Relaxed structures from a DFT study of atomic F adsorbed on fluorinated α-Al2O3(0001), with 5.1 terminal F and 5.1 bridging F per nm²

They can include metastable forms and reference structures, such as a clean host or a free molecule. Learned potentials proposed many of the starting structures, and made any amorphous part.

A slab (Al56F29O70, net moment 1 μB), relaxed in r2SCAN+rVV10 with the first 42 atoms held:
155
Lattice="12.5758 0 0 -6.2879 10.891 0 0 0 28" pbc="T T F"
F 8.126 1.446 5.001
F 3.639 3.002 5.001
F -0.848 4.56 5
F 7.23 6.113 5.001
F 2.74 7.672 5
F -1.755 9.225 5
F 6.331 10.783 5
Al 0.031 0.167 6.603
Al 8.114 1.724 6.604
Al 3.624 3.28 6.603
Al -0.867 4.836 6.604
Al 7.217 6.391 6.604
Al 2.726 7.947 6.604
Al -1.766 9.503 6.603
F 8.436 0.029 7.319
F 3.944 1.585 7.319
F -0.547 3.14 7.318
F 7.538 4.697 7.318
F 3.046 6.253 7.318
F -1.444 7.808 7.318
F 6.639 9.364 7.318
O 11.106 0.622 7.385
O 1.325 1.072 7.357
O 6.614 2.178 7.385
O 9.409 2.628 7.357
O 2.123 3.734 7.385
O 4.918 4.184 7.357
O -2.368 5.29 7.385
O 0.427 5.74 7.357
O 5.716 6.846 7.385
O -4.065 7.295 7.357
O 1.225 8.402 7.385
O 4.02 8.852 7.357
O -3.267 9.957 7.385
O -0.472 10.407 7.357
Al 5.508 1.033 8.221
Al 1.017 2.589 8.221
Al 9.102 4.145 8.221
Al 4.61 5.701 8.221
Al 0.118 7.257 8.221
Al -4.372 8.813 8.221
Al 3.712 10.369 8.221
Al 2.664 0.469 8.542
Al 10.752 2.027 8.542
Al 6.256 3.585 8.54
Al 1.761 5.138 8.544
Al -2.725 6.694 8.546
Al 5.359 8.251 8.539
Al 0.864 9.801 8.543
O 4.293 0.11 9.469
O 6.812 0.526 9.486
O 9.612 0.909 9.475
O -0.2 1.665 9.468
O 2.325 2.081 9.485
O 5.124 2.457 9.47
O 7.885 3.218 9.469
O 10.405 3.632 9.498
O 0.626 4.009 9.471
O 3.39 4.779 9.463
O 5.919 5.197 9.484
O 8.714 5.565 9.466
O -1.101 6.33 9.471
O 1.424 6.748 9.485
O 4.22 7.126 9.466
O 6.979 7.897 9.454
O -3.063 8.309 9.478
O -0.271 8.678 9.47
O 2.494 9.448 9.467
O 5.015 9.865 9.488
O -4.76 10.238 9.465
Al 0.019 0.01 10.297
Al 8.092 1.564 10.277
Al 3.604 3.123 10.287
Al -0.882 4.678 10.316
Al 7.204 6.251 10.296
Al 2.703 7.789 10.296
Al -1.782 9.338 10.3
Al 5.376 1.026 10.821
Al 0.885 2.584 10.824
Al 8.98 4.158 10.821
Al 4.476 5.711 10.812
Al -0.025 7.247 10.833
Al -4.498 8.814 10.816
Al 3.591 10.358 10.821
O 8.354 0.132 11.638
O 11.164 0.514 11.627
O 1.113 0.929 11.649
O 6.675 2.073 11.639
O 2.176 3.622 11.629
O 4.689 4.045 11.627
O 7.457 4.794 11.63
O -2.305 5.164 11.638
O 2.968 6.36 11.649
O 5.77 6.726 11.633
O 8.284 7.171 11.609
O 1.275 8.289 11.628
O 3.802 8.704 11.646
O 6.564 9.473 11.643
O -3.209 9.856 11.622
O 3.874 1.698 11.654
O 9.183 2.502 11.689
O -0.623 3.241 11.668
O 0.21 5.591 11.652
O -1.533 7.912 11.662
O -0.682 10.267 11.652
Al 6.291 3.706 12.505
Al 2.737 0.564 12.584
Al 10.851 2.104 12.612
Al 1.83 5.235 12.583
Al -2.694 6.773 12.638
Al 5.437 8.336 12.578
Al 0.931 9.889 12.585
Al 8.005 1.512 12.868
Al 3.482 3.115 12.885
Al -1.028 4.67 12.92
Al 7.113 6.223 12.905
Al 2.588 7.78 12.89
Al -1.909 9.335 12.888
Al 6.192 10.876 12.892
O 6.882 0.445 13.747
F 9.583 0.961 13.735
O 2.394 1.974 13.744
O 7.823 3.146 13.686
O 5.982 5.058 13.719
F 8.669 5.803 13.661
O 1.485 6.642 13.738
O -3.012 8.229 13.748
O 5.074 9.743 13.724
O -0.387 1.497 13.773
F 5.109 2.579 13.774
O 10.503 3.484 13.799
F 0.572 4.117 13.802
O 3.19 4.629 13.755
O -1.292 6.196 13.768
F 4.155 7.225 13.801
O 6.764 7.744 13.758
F -0.325 8.807 13.794
O 2.28 9.302 13.757
F -4.818 10.342 13.79
O -2.197 10.862 13.753
Al 5.367 0.873 14.524
Al 0.892 2.424 14.525
Al 4.486 5.532 14.51
Al -0.013 7.1 14.527
Al -4.517 8.631 14.536
Al 3.583 10.184 14.53
Al 9.167 3.635 14.951
F 8.735 2.244 15.775
F 9.182 4.93 15.952
F 5.317 1.203 16.114
F 0.846 2.718 16.124
F 4.484 5.788 16.115
F 0 7.42 16.121
F -4.569 8.966 16.126
F 3.61 10.385 16.14

A slab (Al56F29O70, net moment 1 μB), relaxed in r2SCAN+rVV10 with the first 42 atoms held:
155
Lattice="12.5758 0 0 -6.2879 10.891 0 0 0 28" pbc="T T F"
F 8.126 1.446 5.001
F 3.639 3.002 5.001
F -0.848 4.56 5
F 7.23 6.113 5.001
F 2.74 7.672 5
F -1.755 9.225 5
F 6.331 10.783 5
Al 0.031 0.167 6.603
Al 8.114 1.724 6.604
Al 3.624 3.28 6.603
Al -0.867 4.836 6.604
Al 7.217 6.391 6.604
Al 2.726 7.947 6.604
Al -1.766 9.503 6.603
F 8.436 0.029 7.319
F 3.944 1.585 7.319
F -0.547 3.14 7.318
F 7.538 4.697 7.318
F 3.046 6.253 7.318
F -1.444 7.808 7.318
F 6.639 9.364 7.318
O 11.106 0.622 7.385
O 1.325 1.072 7.357
O 6.614 2.178 7.385
O 9.409 2.628 7.357
O 2.123 3.734 7.385
O 4.918 4.184 7.357
O -2.368 5.29 7.385
O 0.427 5.74 7.357
O 5.716 6.846 7.385
O -4.065 7.295 7.357
O 1.225 8.402 7.385
O 4.02 8.852 7.357
O -3.267 9.957 7.385
O -0.472 10.407 7.357
Al 5.508 1.033 8.221
Al 1.017 2.589 8.221
Al 9.102 4.145 8.221
Al 4.61 5.701 8.221
Al 0.118 7.257 8.221
Al -4.372 8.813 8.221
Al 3.712 10.369 8.221
Al 2.659 0.47 8.544
Al 10.749 2.027 8.545
Al 6.257 3.583 8.539
Al 1.762 5.133 8.543
Al -2.726 6.692 8.542
Al 5.362 8.251 8.543
Al 0.867 9.809 8.54
O 4.289 0.112 9.463
O 6.817 0.53 9.484
O 9.613 0.898 9.466
O -0.202 1.663 9.471
O 2.322 2.081 9.485
O 5.118 2.458 9.466
O 7.877 3.229 9.454
O 10.411 3.641 9.478
O 0.628 4.01 9.469
O 3.391 4.781 9.466
O 5.913 5.197 9.487
O 8.714 5.57 9.465
O -1.097 6.334 9.469
O 1.422 6.75 9.487
O 4.222 7.132 9.475
O 6.986 7.889 9.468
O -3.065 8.304 9.485
O -0.266 8.68 9.47
O 2.496 9.441 9.47
O 5.016 9.856 9.498
O -4.763 10.232 9.471
Al 0.017 0.01 10.316
Al 8.102 1.583 10.296
Al 3.602 3.121 10.296
Al -0.884 4.671 10.3
Al 7.206 6.233 10.296
Al 2.702 7.787 10.278
Al -1.785 9.347 10.287
Al 5.374 1.044 10.812
Al 0.874 2.58 10.833
Al 8.976 4.146 10.816
Al 4.489 5.691 10.821
Al -0.014 7.249 10.821
Al -4.504 8.808 10.824
Al 3.591 10.382 10.821
O 8.356 0.127 11.63
O 11.169 0.496 11.638
O 3.866 1.692 11.649
O 6.668 2.059 11.633
O 9.182 2.503 11.61
O 2.173 3.621 11.628
O 4.7 4.036 11.646
O 7.462 4.806 11.643
O -2.31 5.188 11.622
O 2.964 6.356 11.638
O 5.775 6.738 11.627
O 8.3 7.152 11.649
O 1.285 8.297 11.639
O -3.214 9.845 11.629
O -0.701 10.269 11.627
O 1.109 0.923 11.652
O -0.635 3.244 11.662
O 0.216 5.599 11.652
O -1.516 7.922 11.654
O 3.793 8.725 11.689
O 6.563 9.464 11.668
Al 0.901 9.93 12.505
Al 2.728 0.567 12.583
Al 10.781 2.106 12.638
Al 6.335 3.669 12.578
Al 1.829 5.222 12.586
Al -2.653 6.787 12.584
Al 5.461 8.328 12.612
Al 12.447 0.002 12.92
Al 8.011 1.556 12.905
Al 3.486 3.113 12.89
Al -1.011 4.667 12.888
Al 7.09 6.208 12.891
Al 2.615 7.736 12.868
Al -1.907 9.338 12.885
O 6.88 0.39 13.719
F 9.567 1.134 13.662
O 2.383 1.974 13.738
O 10.462 3.561 13.748
O 5.972 5.076 13.724
O 1.492 6.669 13.747
F 4.193 7.185 13.735
O -2.996 8.198 13.744
O 2.433 9.371 13.684
O -0.394 1.529 13.768
F 5.053 2.558 13.801
O 7.662 3.077 13.759
F 0.573 4.14 13.794
O 3.178 4.634 13.757
F 8.656 5.674 13.79
O -1.299 6.195 13.753
O 6.8 7.721 13.773
F -0.281 8.803 13.775
O 5.114 9.707 13.799
F -4.817 10.341 13.802
O -2.199 10.853 13.755
Al 5.385 0.865 14.51
Al 0.885 2.433 14.527
Al 8.957 3.964 14.536
Al 4.481 5.517 14.529
Al -0.022 7.097 14.524
Al -4.498 8.648 14.525
Al 3.776 9.863 14.948
F 3.33 8.473 15.769
F 10.087 0.263 15.953
F 5.383 1.121 16.115
F 0.898 2.753 16.121
F 8.905 4.297 16.127
F 4.508 5.723 16.139
F -0.074 7.425 16.114
F -4.544 8.941 16.124
